Relaxed structures: Fm-3m NaBr(100) on Pca21 PtGeSe(010)

2 cells of NaBr(100) on 1 of PtGeSe(010), with [010] along [001]; the film is strained by +2.5% and +2.0% in the plane and −0.7% along its normal. The learned potential PET-MAD placed the film on the substrate, for up to three pairs of terminations. DFT then relaxed up to 6 Å on each side of the interface, with the rest of the substrate held and the rest of the film rigid, and the same atoms of each slab alone.

The interface (14 Br, 16 Ge, 14 Na, 16 Pt and 16 Se atoms), relaxed in r2SCAN+rVV10:
76
Lattice="6.0099 0 0 0 6.0374 0 0 0 56" pbc="T T F"
Se 0.707 3.715 6.511
Se 3.711 5.343 6.513
Pt 2.983 3.028 7.391
Pt 5.991 6.031 7.389
Ge 2.283 0.704 7.925
Ge 5.288 2.317 7.925
Ge 2.249 3.743 9.57
Ge 5.253 5.313 9.567
Pt 6.002 3.059 10.223
Pt 2.996 5.999 10.223
Se 0.676 0.713 10.968
Se 3.685 2.306 10.969
Se 0.693 3.721 12.645
Se 3.698 5.335 12.645
Pt 0.022 0.053 13.397
Pt 3.027 2.965 13.397
Ge 2.297 0.715 14.098
Ge 5.302 2.304 14.098
Ge 2.297 3.734 15.622
Ge 5.302 5.322 15.622
Pt 0.022 3.072 16.323
Pt 3.027 5.984 16.323
Se 0.693 0.702 17.075
Se 3.698 2.316 17.075
Se 0.693 3.721 18.738
Se 3.698 5.335 18.738
Pt 0.022 0.053 19.489
Pt 3.027 2.965 19.489
Ge 2.297 0.715 20.19
Ge 5.302 2.304 20.19
Ge 2.297 3.734 21.715
Ge 5.302 5.322 21.715
Pt 0.022 3.072 22.416
Pt 3.027 5.984 22.416
Se 0.693 0.702 23.168
Se 3.698 2.316 23.168
Se 0.678 3.725 24.848
Se 3.683 5.332 24.848
Pt 6.009 0.035 25.598
Pt 3.004 2.984 25.597
Ge 2.252 0.734 26.254
Ge 5.257 2.286 26.255
Ge 2.297 3.735 27.861
Ge 5.303 5.322 27.862
Pt 0.007 3.024 28.438
Pt 3.012 6.033 28.437
Se 0.737 0.689 29.239
Se 3.741 2.331 29.239
Br 0.555 3.16 31.825
Br 3.561 5.918 31.838
Na 0.542 0.041 32.017
Na 3.546 3.002 32.014
Na 0.542 3.059 34.798
Na 3.546 6.019 34.801
Br 0.543 0.04 34.862
Br 3.548 3.001 34.861
Na 0.542 0.012 37.761
Br 3.547 0.012 37.761
Br 0.542 3.031 37.761
Na 3.547 3.031 37.761
Br 0.542 0.012 40.686
Na 3.547 0.012 40.686
Na 0.542 3.031 40.686
Br 3.547 3.031 40.686
Na 0.542 0.012 43.611
Br 3.547 0.012 43.611
Br 0.542 3.031 43.611
Na 3.547 3.031 43.611
Br 0.543 0.011 46.524
Br 3.548 3.029 46.524
Na 3.56 0.018 46.559
Na 0.555 3.037 46.559
Na 0.547 0.012 49.401
Na 3.552 3.031 49.401
Br 3.551 0.009 49.522
Br 0.546 3.028 49.522

The strained slab of Fm-3m NaBr(100) alone (14 Br and 14 Na atoms), relaxed in r2SCAN+rVV10:
28
Lattice="6.0099 0 0 0 6.0374 0 0 0 30.72" pbc="T T F"
Br 3.554 0.013 6.53
Br 0.55 3.032 6.523
Na 0.549 0.015 6.648
Na 3.546 3.037 6.643
Br 0.547 0.014 9.522
Na 3.559 0.008 9.482
Na 0.554 3.035 9.483
Br 3.551 3.033 9.521
Na 0.541 0.014 12.437
Br 3.546 0.014 12.437
Br 0.541 3.033 12.437
Na 3.546 3.033 12.437
Br 0.541 0.014 15.362
Na 3.546 0.014 15.362
Na 0.541 3.033 15.362
Br 3.546 3.033 15.362
Na 0.541 0.014 18.287
Br 3.546 0.014 18.287
Br 0.541 3.033 18.287
Na 3.546 3.033 18.287
Br 0.542 0.012 21.2
Na 3.559 0.02 21.235
Na 0.554 3.039 21.235
Br 3.547 3.031 21.2
Na 0.546 0.014 24.077
Na 3.551 3.033 24.077
Br 3.55 0.011 24.197
Br 0.545 3.03 24.197
